Relaxed surfaces of BaTaO3 (Pm-3m)

Miller indices refer to the conventional cell with roughly a = 4.1 Å. A slab's termination, or an adsorbate's site, needn't be the most stable one. Unless it was free, the lattice is the bulk crystal's, which may come from another functional.

A (100) slab with O2 beyond the crystal's formula (6 Ba, 20 O and 6 Ta atoms), relaxed in r2SCAN:
32
Lattice="4.092 0 0 0 8.1841 0 0 0 28.0761" pbc="T T F"
Ba 0 0 7.898
O 2.046 1.734 8.038
O 2.046 6.45 8.038
Ta 2.046 2.081 9.83
Ta 2.046 6.103 9.83
O 0 2.017 10.015
O 2.046 4.092 10.01
O 0 6.167 10.015
O 2.046 0 10.137
Ba 0 4.092 11.927
Ba 0 0 11.966
O 2.046 2.07 12.049
O 2.046 6.114 12.049
O 2.046 0 14.038
O 0 2.053 14.038
Ta 2.046 2.054 14.038
O 2.046 4.092 14.038
O 0 6.131 14.038
Ta 2.046 6.13 14.038
O 2.046 2.07 16.027
O 2.046 6.114 16.027
Ba 0 0 16.11
Ba 0 4.092 16.149
O 2.046 0 17.939
O 0 2.017 18.061
O 2.046 4.092 18.066
O 0 6.167 18.061
Ta 2.046 2.081 18.246
Ta 2.046 6.103 18.246
O 2.046 1.734 20.038
O 2.046 6.45 20.038
Ba 0 0 20.178

A (100) slab with BaO beyond the crystal's formula (4 Ba, 10 O and 3 Ta atoms), relaxed in r2SCAN:
17
Lattice="4.092 0 0 0 4.092 0 0 0 28.0761" pbc="T T F"
Ba 0 0 7.902
O 2.046 2.046 7.965
O 2.046 0 9.931
O 0 2.046 9.931
Ta 2.046 2.046 9.921
Ba 0 0 11.999
O 2.046 2.046 11.967
O 2.046 0 14.038
O 0 2.046 14.038
Ta 2.046 2.046 14.038
Ba 0 0 16.077
O 2.046 2.046 16.109
O 2.046 0 18.145
O 0 2.046 18.145
Ta 2.046 2.046 18.155
O 2.046 2.046 20.112
Ba 0 0 20.174

A (100) slab with H added as an adsorbate (8 Ba, 1 H, 24 O and 8 Ta atoms), relaxed in RPBE with the first 24 atoms held:
41
Lattice="8.299 0 0 0 8.299 0 0 0 24.099" pbc="T T F"
O 2.075 6.457 6.737
O 6.224 6.457 6.737
Ba 0 8.217 6.689
Ba 4.149 8.217 6.689
Ta 2.075 6.2 8.569
Ta 6.224 6.2 8.569
O 0 2.075 8.693
O 4.149 2.075 8.693
O 2.075 4.112 8.69
O 6.224 4.112 8.69
Ta 2.075 2.163 8.778
Ta 6.224 2.163 8.778
O 0 6.251 8.765
O 4.149 6.251 8.765
O 2.075 8.234 8.816
O 6.224 8.234 8.816
O 2.075 1.928 10.75
O 6.224 1.928 10.75
Ba 0 0.006 10.806
Ba 4.149 0.006 10.806
Ba 0 4.156 10.792
Ba 4.149 4.156 10.792
O 2.075 6.078 10.849
O 6.224 6.078 10.849
O 4.153 2.077 12.829
O 8.297 2.08 12.827
O 2.077 4.065 12.763
O 6.224 4.099 12.822
Ta 6.227 6.244 12.844
Ta 2.079 6.304 12.821
O 0.013 6.19 12.899
O 4.135 6.192 12.901
O 6.227 8.228 12.881
O 2.074 8.251 12.912
Ta 2.075 2.037 13.02
Ta 6.225 1.985 13.029
H 6.224 5.859 14.76
O 2.075 2.312 14.854
O 6.225 2.255 14.851
Ba 0.008 4.061 14.869
Ba 4.146 4.054 14.873

A (100) slab with H added as an adsorbate (8 Ba, 1 H, 24 O and 8 Ta atoms), relaxed in RPBE with the first 24 atoms held:
41
Lattice="8.299 0 0 0 8.299 0 0 0 24.099" pbc="T T F"
O 2.075 6.457 6.737
O 6.224 6.457 6.737
Ba 0 8.217 6.689
Ba 4.149 8.217 6.689
Ta 2.075 6.2 8.569
Ta 6.224 6.2 8.569
O 0 2.075 8.693
O 4.149 2.075 8.693
O 2.075 4.112 8.69
O 6.224 4.112 8.69
Ta 2.075 2.163 8.778
Ta 6.224 2.163 8.778
O 0 6.251 8.765
O 4.149 6.251 8.765
O 2.075 8.234 8.816
O 6.224 8.234 8.816
O 2.075 1.928 10.75
O 6.224 1.928 10.75
Ba 0 0.006 10.806
Ba 4.149 0.006 10.806
Ba 0 4.156 10.792
Ba 4.149 4.156 10.792
O 2.075 6.078 10.849
O 6.224 6.078 10.849
O 6.224 4.054 12.747
Ta 2.075 2.011 12.84
O 2.075 4.015 12.774
Ta 6.224 6.304 12.804
O 4.154 2.073 12.856
O 8.295 2.073 12.856
O 4.187 6.188 12.878
O 8.262 6.188 12.878
O 6.224 8.244 12.909
O 2.075 8.254 12.861
Ta 6.224 2.043 13.036
Ta 2.075 6.271 12.956
H 2.075 2.206 14.742
O 2.075 5.817 14.772
O 6.224 2.328 14.872
Ba 4.156 4.113 14.87
Ba 8.292 4.113 14.87

A (100) slab with OH added as an adsorbate (8 Ba, 1 H, 25 O and 8 Ta atoms), relaxed in RPBE with the first 24 atoms held:
42
Lattice="8.299 0 0 0 8.299 0 0 0 24.099" pbc="T T F"
O 2.075 6.457 6.737
O 6.224 6.457 6.737
Ba 0 8.217 6.689
Ba 4.149 8.217 6.689
Ta 2.075 6.2 8.569
Ta 6.224 6.2 8.569
O 0 2.075 8.693
O 4.149 2.075 8.693
O 2.075 4.112 8.69
O 6.224 4.112 8.69
Ta 2.075 2.163 8.778
Ta 6.224 2.163 8.778
O 0 6.251 8.765
O 4.149 6.251 8.765
O 2.075 8.234 8.816
O 6.224 8.234 8.816
O 2.075 1.928 10.75
O 6.224 1.928 10.75
Ba 0 0.006 10.806
Ba 4.149 0.006 10.806
Ba 0 4.156 10.792
Ba 4.149 4.156 10.792
O 2.075 6.078 10.849
O 6.224 6.078 10.849
O 0.004 2.071 12.823
O 4.147 2.072 12.822
O 6.226 4.056 12.758
Ta 2.079 6.215 12.825
Ta 6.229 6.296 12.81
O 2.075 4.115 12.866
O 4.166 6.178 12.869
O 8.281 6.178 12.872
O 2.076 8.222 12.858
O 6.225 8.24 12.902
Ta 2.076 1.961 13.02
Ta 6.225 2.036 13.013
O 2.076 2.204 14.849
O 6.225 2.297 14.852
Ba 0 4.023 14.909
Ba 4.153 4.028 14.908
O 2.075 5.946 14.964
H 2.075 6.801 15.425

A (100) slab with N added as an adsorbate (8 Ba, 1 N, 24 O and 8 Ta atoms), relaxed in RPBE with the first 24 atoms held:
41
Lattice="8.299 0 0 0 8.299 0 0 0 24.099" pbc="T T F"
O 2.075 6.457 6.737
O 6.224 6.457 6.737
Ba 0 8.217 6.689
Ba 4.149 8.217 6.689
Ta 2.075 6.2 8.569
Ta 6.224 6.2 8.569
O 0 2.075 8.693
O 4.149 2.075 8.693
O 2.075 4.112 8.69
O 6.224 4.112 8.69
Ta 2.075 2.163 8.778
Ta 6.224 2.163 8.778
O 0 6.251 8.765
O 4.149 6.251 8.765
O 2.075 8.234 8.816
O 6.224 8.234 8.816
O 2.075 1.928 10.75
O 6.224 1.928 10.75
Ba 0 0.006 10.806
Ba 4.149 0.006 10.806
Ba 0 4.156 10.792
Ba 4.149 4.156 10.792
O 2.075 6.078 10.849
O 6.224 6.078 10.849
O 2.074 4.008 12.738
O 6.225 4.055 12.825
Ta 6.225 6.295 12.785
O 4.157 2.066 12.854
O 8.291 2.065 12.854
O 4.229 6.15 12.937
O 8.22 6.15 12.938
O 6.224 8.23 12.897
O 2.075 8.275 12.91
Ta 2.075 1.996 13.082
Ta 6.225 2.057 13.093
Ta 2.075 6.241 13.108
O 2.075 2.289 14.894
O 6.224 2.256 14.905
N 2.075 5.8 14.888
Ba 0.079 4.131 15.028
Ba 4.072 4.132 15.029

A (100) slab with N added as an adsorbate (8 Ba, 1 N, 24 O and 8 Ta atoms), relaxed in RPBE with the first 24 atoms held:
41
Lattice="8.299 0 0 0 8.299 0 0 0 24.099" pbc="T T F"
O 2.075 6.457 6.737
O 6.224 6.457 6.737
Ba 0 8.217 6.689
Ba 4.149 8.217 6.689
Ta 2.075 6.2 8.569
Ta 6.224 6.2 8.569
O 0 2.075 8.693
O 4.149 2.075 8.693
O 2.075 4.112 8.69
O 6.224 4.112 8.69
Ta 2.075 2.163 8.778
Ta 6.224 2.163 8.778
O 0 6.251 8.765
O 4.149 6.251 8.765
O 2.075 8.234 8.816
O 6.224 8.234 8.816
O 2.075 1.928 10.75
O 6.224 1.928 10.75
Ba 0 0.006 10.806
Ba 4.149 0.006 10.806
Ba 0 4.156 10.792
Ba 4.149 4.156 10.792
O 2.075 6.078 10.849
O 6.224 6.078 10.849
O 6.187 4.04 12.71
O 4.019 2.161 12.802
O 0.058 6.088 12.832
O 4.157 6.135 12.821
O 2.087 8.225 12.847
O 6.223 8.225 12.843
N 0.039 2.13 12.865
Ta 6.135 6.265 12.947
Ta 2 6.281 12.958
Ta 2.083 1.933 13.135
Ta 6.416 2.06 13.068
O 2.1 5.709 14.725
O 6.247 5.853 14.762
O 6.241 2.32 14.888
O 2.103 2.451 14.894
Ba 4.218 4.102 14.984
Ba 8.291 4.141 15.067

A (320) slab (18 Ba, 54 O and 18 Ta atoms), relaxed in r2SCAN:
90
Lattice="8.1841 0 0 0 14.754 0 0 0 26.0143" pbc="T T F"
O 2.112 7.72 7.824
Ba 8.121 6.429 7.961
Ba 8.16 0.256 8.327
Ba 4.036 6.133 8.46
O 6.209 10.496 8.464
O 2.008 10.509 8.639
O 8.138 2.856 9.015
O 4.105 3.178 9.066
O 1.805 4.986 9.072
O 6.289 4.983 9.14
Ta 2.026 3.121 9.212
Ta 6.101 3.087 9.164
Ta 1.99 8.803 9.328
Ba 4.07 11.857 9.312
O 6.353 13.445 9.294
O 1.876 13.49 9.314
Ta 6.045 8.981 9.443
O 0.021 8.682 9.501
O 4.133 8.81 9.479
O 6.128 1.317 10.015
Ba 0.028 11.553 10.023
O 2.028 1.362 10.098
O 6.081 7.095 10.535
O 2.143 7.052 10.6
O 4.085 14.233 11.016
Ta 6.103 14.247 11.006
Ta 2.062 14.278 11.011
O 0.011 14.351 11.093
Ta 6.149 5.369 11.246
Ta 2.009 5.088 11.259
O 6.292 9.712 11.32
O 2.056 9.775 11.31
O 4.171 5.151 11.389
O 8.113 5.143 11.457
Ba 4.109 2.21 11.734
Ba 8.15 2.211 11.805
O 6.146 12.496 11.957
O 2.057 12.559 11.995
Ba 0.058 8.003 12.181
Ba 4.04 8.012 12.209
O 6.124 0.471 12.743
O 2.047 3.728 12.653
O 2.064 0.605 12.842
O 4.135 10.739 13.014
O 0.043 10.824 13
Ta 2.068 10.789 12.986
Ta 6.16 10.774 13.029
O 6.156 6.205 13.172
O 2.032 6.339 13.271
O 6.139 3.082 13.361
Ba 4.15 13.561 13.833
Ba 8.132 13.552 13.806
O 6.149 9.005 14.019
O 2.054 9.068 14.057
Ba 4.058 4.598 14.209
Ba 0.017 4.6 14.28
O 0.079 1.659 14.626
O 4.021 1.667 14.557
O 6.149 11.789 14.704
O 2.2 11.852 14.694
Ta 2.057 1.44 14.768
Ta 6.101 1.722 14.755
O 4.103 7.213 14.921
Ta 2.011 7.317 15.009
Ta 6.154 7.285 15.004
O 8.177 7.33 14.998
O 6.235 14.512 15.415
O 1.989 14.469 15.48
O 6.12 5.447 15.916
O 2.036 5.493 15.999
Ba 4.12 10.011 15.991
O 0.041 12.753 16.536
O 4.113 12.882 16.513
Ta 1.953 12.583 16.571
O 2.261 8.119 16.721
O 5.968 8.073 16.701
Ba 8.162 9.707 16.702
Ta 6.082 12.761 16.686
Ta 2.009 3.722 16.85
Ta 6.118 3.689 16.802
O 2.197 1.827 16.875
O 5.897 1.824 16.942
O 0.013 3.632 16.948
O 4.046 3.953 17
O 6.1 11.054 17.375
Ba 8.128 0.676 17.554
O 2.117 11.068 17.551
Ba 4.068 6.553 17.688
Ba 4.029 0.38 18.053
O 6.204 13.844 18.19

A (310) slab (16 Ba, 48 O and 16 Ta atoms), relaxed in r2SCAN:
80
Lattice="8.1841 0 0 0 12.9402 0 0 0 26.1521" pbc="T T F"
O 2.046 4.221 8.034
O 6.138 0.155 8.198
O 2.046 10.71 8.152
Ba 4.094 9.195 8.599
Ba 8.182 9.195 8.599
O 4.144 2.378 8.723
O 8.132 2.378 8.723
Ta 2.046 2.524 8.745
Ta 6.138 1.978 8.792
O 2.046 0.57 9.233
O 6.138 7.128 9.232
O 2.046 7.31 9.246
Ba 0.033 5.196 9.627
Ba 4.059 5.196 9.627
Ta 6.138 11.892 9.718
Ta 2.046 11.647 9.765
O 4.102 11.657 9.881
O 8.174 11.657 9.881
O 6.138 3.274 10.39
O 6.138 9.712 10.488
O 2.046 3.137 10.557
O 2.046 9.758 10.653
Ta 2.046 7.772 11.105
O 4.098 7.797 11.115
Ta 6.138 7.799 11.055
O 8.179 7.797 11.115
Ba 0.054 1.236 11.268
Ba 4.038 1.236 11.268
O 2.046 5.81 11.677
O 6.138 5.841 11.738
O 6.138 12.189 11.836
O 2.046 12.303 11.856
Ta 6.138 3.913 12.332
O 4.097 3.916 12.367
O 8.179 3.916 12.367
Ba 4.096 10.362 12.437
Ba 8.18 10.362 12.437
Ta 2.046 3.914 12.458
O 6.138 1.925 12.981
O 2.046 8.38 13.097
O 6.138 8.443 13.055
O 2.046 1.957 13.171
Ba 0.004 6.46 13.715
Ba 4.088 6.46 13.715
Ta 6.138 12.908 13.694
O 0.005 12.906 13.786
Ta 2.046 12.909 13.82
O 4.087 12.906 13.786
O 6.138 4.519 14.296
O 2.046 4.633 14.316
O 2.046 10.981 14.414
O 6.138 11.012 14.475
Ba 4.146 2.646 14.884
Ba 8.13 2.646 14.884
O 0.005 9.026 15.037
O 4.087 9.026 15.037
Ta 6.138 9.051 15.047
Ta 2.046 9.024 15.097
O 6.138 7.064 15.499
O 6.138 0.745 15.595
O 2.046 7.111 15.664
O 2.046 0.608 15.762
O 0.01 5.165 16.271
O 4.082 5.165 16.271
Ta 2.046 4.93 16.434
Ta 6.138 5.175 16.388
Ba 4.125 11.627 16.526
Ba 8.151 11.627 16.526
O 6.138 3.312 16.919
O 6.138 9.513 16.906
O 2.046 9.694 16.92
Ta 6.138 1.358 17.407
O 0.052 1.504 17.429
O 4.04 1.504 17.429
Ta 2.046 1.904 17.36
Ba 0.002 7.627 17.553
Ba 4.09 7.627 17.553
O 2.046 3.727 17.955
O 6.138 6.112 18
O 6.138 12.602 18.118

A (210) slab (6 Ba, 18 O and 6 Ta atoms), relaxed in r2SCAN with the first 10 atoms held:
30
Lattice="4.092 0 0 0 9.1501 0 0 0 25.8651" pbc="T T F"
O 2.046 0 11.56
O 0 4.575 11.56
Ta 2.046 4.575 11.56
O 2.046 2.745 12.475
Ba 0 7.32 12.475
O 0 0.915 13.39
Ta 2.046 0.915 13.39
O 2.046 5.49 13.39
Ba 0 3.66 14.305
O 2.046 8.235 14.305
O 2.046 7.07 8.084
Ba 0 5.556 8.179
O 0 2.735 8.355
Ta 2.046 2.651 8.442
O 2.046 0.724 8.801
O 2.046 4.233 9.484
Ta 2.046 8.087 9.609
O 0 8.102 9.79
Ba 0 1.581 10.76
O 2.046 6.472 10.85
O 2.046 1.941 15.112
O 0 6.406 15.234
Ta 2.046 6.419 15.255
O 2.046 4.613 16.044
Ba 0 9.057 16.555
Ta 2.046 2.627 17.044
O 0 2.808 16.972
O 2.046 7.212 17.005
O 2.046 1.036 17.912
Ba 0 5.349 17.915

A (320) slab (9 Ba, 27 O and 9 Ta atoms), relaxed in r2SCAN with the first 20 atoms held:
45
Lattice="4.092 0 0 0 14.754 0 0 0 25.4469" pbc="T T F"
O 2.046 0.567 10.737
Ba 0 7.944 10.737
O 2.046 3.405 11.305
O 0 10.782 11.305
Ta 2.046 10.782 11.305
O 2.046 6.242 11.872
Ba 0 13.619 11.872
O 0 1.702 12.44
Ta 2.046 1.702 12.44
O 2.046 9.079 12.44
Ba 0 4.54 13.007
O 2.046 11.917 13.007
O 2.046 0 13.575
O 0 7.377 13.575
Ta 2.046 7.377 13.575
O 2.046 2.837 14.142
Ba 0 10.214 14.142
O 2.046 5.675 14.71
O 0 13.052 14.71
Ta 2.046 13.052 14.71
O 2.046 0.841 7.809
O 0 8.539 8.085
Ta 2.046 8.443 8.169
Ba 0 11.489 8.246
O 2.046 3.91 8.586
Ba 0 2.348 8.738
O 2.046 6.712 8.984
Ta 2.046 14.271 9.046
O 0 14.108 9.109
O 2.046 9.733 9.542
Ta 2.046 5.002 10.047
O 0 5.093 10.223
O 2.046 12.454 10.234
O 2.046 8.385 15.376
Ba 0 1.281 15.466
O 0 4.062 15.783
Ta 2.046 4.003 16.044
O 2.046 14.224 16.278
O 2.046 11.767 16.611
Ba 0 6.688 16.677
Ta 2.046 9.873 16.656
O 0 9.84 16.751
O 2.046 2.368 16.856
O 2.046 5.28 17.393
Ba 0 12.98 17.528

A (110) slab (5 Ba, 15 O and 5 Ta atoms), relaxed in r2SCAN with the first 10 atoms held:
25
Lattice="4.092 0 0 0 5.787 0 0 0 28.8208" pbc="T T F"
O 2.046 1.447 12.24
O 2.046 4.34 12.24
Ba 0 0 13.687
O 0 2.894 13.687
Ta 2.046 2.894 13.687
O 2.046 1.447 15.134
O 2.046 4.34 15.134
O 0 0 16.581
Ta 2.046 0 16.581
Ba 0 2.894 16.581
Ba 0 0 7.207
O 0 2.894 8.011
Ta 2.046 2.894 8.083
O 2.046 1.391 9.313
O 2.046 4.396 9.313
O 0 0 10.804
Ta 2.046 0 10.767
Ba 0 2.894 10.828
O 2.046 1.447 17.833
O 2.046 4.34 17.833
O 0 2.894 19.248
Ta 2.046 2.894 19.566
Ba 0 0 20.108
O 2.046 1.482 20.696
O 2.046 4.305 20.696
